Relaxed point defects in LaSr3V3O10 (P4/mmm)

Each is one defect in a periodic cell, named by the atoms that it adds and removes. Nearby atoms may have rearranged, and its site needn't be the most stable one. Unless it was free, the lattice is the bulk crystal's, which may come from another functional.

One V vacancy (La10O100Sr30V29, net moment 6 μB), relaxed in r2SCAN:
169
Lattice="7.6716 -3.8358 0 3.8358 7.6716 0 0 0 28.2272" pbc="T T T"
O 3.836 -1.918 0
O 7.646 -1.819 0
O 2.016 0.025 0
V 3.848 0.027 0
O 5.735 0.021 0
V 7.645 0.012 0
O 3.857 1.937 0
O 7.651 1.899 0
O 1.918 3.836 0
V 3.863 3.823 0
O 5.773 3.815 0
V 7.659 3.809 0
O 9.491 3.81 0
O 3.861 5.655 0
La 5.836 -2.041 1.9
O 3.821 0.01 1.946
O 7.662 -0.015 1.946
La 1.795 1.836 1.9
La 9.712 2 1.9
O 7.686 3.826 1.946
O 3.846 3.851 1.946
La 5.672 5.876 1.9
O 0 0 2.081
La 5.754 1.918 2.06
O 3.836 -1.918 3.878
O 7.69 -1.919 3.88
O 1.916 -0.018 3.88
O 5.775 0.007 3.856
O 3.842 1.897 3.856
O 7.665 1.939 3.856
O 1.918 3.836 3.878
O 5.732 3.829 3.856
O 9.591 3.854 3.88
O 3.818 5.755 3.88
V 0 0 4.023
V 3.844 -0.017 3.969
V 7.689 0.008 3.969
V 3.818 3.828 3.969
V 7.664 3.853 3.969
Sr 5.747 -1.892 5.794
Sr 1.944 1.924 5.794
Sr 5.754 1.918 5.811
Sr 9.563 1.911 5.794
Sr 5.76 5.728 5.794
O 0 0 5.93
O 3.849 -0.003 5.945
O 7.675 0.013 5.945
O 3.833 3.822 5.945
O 7.658 3.839 5.945
O 5.758 -1.92 8.261
O 1.916 1.914 8.261
O 5.754 1.918 8.267
O 9.591 1.922 8.261
O 5.75 5.755 8.261
Sr 0 0 8.463
Sr 3.834 -0.001 8.451
Sr 7.673 -0.002 8.451
Sr 3.835 3.838 8.451
Sr 7.674 3.837 8.451
V 5.754 -1.917 10.236
V 1.919 1.918 10.236
V 5.754 1.918 10.235
V 9.589 1.918 10.236
V 5.754 5.753 10.236
O 3.836 -1.918 10.255
O 7.672 -1.918 10.259
O 1.918 0 10.259
O 5.754 0 10.257
O 3.836 1.918 10.257
O 7.672 1.918 10.257
O 1.918 3.836 10.255
O 5.754 3.836 10.257
O 9.59 3.836 10.259
O 3.835 5.754 10.259
O 5.753 -1.917 12.216
Sr 0 0 12.207
Sr 3.836 0 12.205
Sr 7.671 0 12.205
O 1.918 1.919 12.216
O 5.754 1.918 12.216
O 9.589 1.917 12.216
Sr 3.836 3.836 12.205
Sr 7.672 3.836 12.205
O 5.755 5.753 12.216
O 3.836 -1.918 14.114
V 5.753 -1.918 14.114
O 7.671 -1.918 14.114
O 1.918 0 14.114
O 5.754 0 14.114
V 1.918 1.918 14.114
O 3.836 1.918 14.114
V 5.754 1.918 14.114
O 7.671 1.918 14.114
V 9.589 1.918 14.114
O 1.918 3.836 14.114
O 5.754 3.835 14.114
O 9.589 3.836 14.114
O 3.836 5.754 14.114
V 5.754 5.753 14.114
O 5.753 -1.917 16.011
Sr 0 0 16.02
Sr 3.836 0 16.022
Sr 7.671 0 16.022
O 1.918 1.919 16.011
O 5.754 1.918 16.011
O 9.589 1.917 16.011
Sr 3.836 3.836 16.022
Sr 7.672 3.836 16.022
O 5.755 5.753 16.011
O 3.836 -1.918 17.972
V 5.754 -1.917 17.991
O 7.672 -1.918 17.968
O 1.918 0 17.968
O 5.754 0 17.97
V 1.919 1.918 17.991
O 3.836 1.918 17.97
V 5.754 1.918 17.992
O 7.672 1.918 17.97
V 9.589 1.918 17.991
O 1.918 3.836 17.972
O 5.754 3.836 17.97
O 9.59 3.836 17.968
O 3.835 5.754 17.968
V 5.754 5.753 17.991
Sr 0 0 19.765
Sr 3.834 -0.001 19.776
Sr 7.673 -0.002 19.776
Sr 3.835 3.838 19.776
Sr 7.674 3.837 19.776
O 5.758 -1.92 19.966
O 1.916 1.914 19.966
O 5.754 1.918 19.96
O 9.591 1.922 19.966
O 5.75 5.755 19.966
O 0 0 22.298
O 3.849 -0.003 22.282
O 7.675 0.013 22.282
O 3.833 3.822 22.282
O 7.658 3.839 22.282
Sr 5.747 -1.892 22.433
Sr 1.944 1.924 22.433
Sr 5.754 1.918 22.417
Sr 9.563 1.911 22.433
Sr 5.76 5.728 22.433
V 0 0 24.204
O 3.836 -1.918 24.349
O 7.69 -1.919 24.347
O 1.916 -0.018 24.347
V 3.844 -0.017 24.258
V 7.689 0.008 24.258
O 1.918 3.836 24.349
V 3.818 3.828 24.258
V 7.664 3.853 24.258
O 9.591 3.854 24.347
O 3.818 5.755 24.347
O 5.775 0.007 24.372
O 3.842 1.897 24.372
O 7.665 1.939 24.372
O 5.732 3.829 24.372
O 0 0 26.146
La 5.754 1.918 26.167
La 5.836 -2.041 26.327
O 3.821 0.01 26.281
O 7.662 -0.015 26.281
La 1.795 1.836 26.327
La 9.712 2 26.327
O 7.686 3.826 26.281
O 3.846 3.851 26.281
La 5.672 5.876 26.327
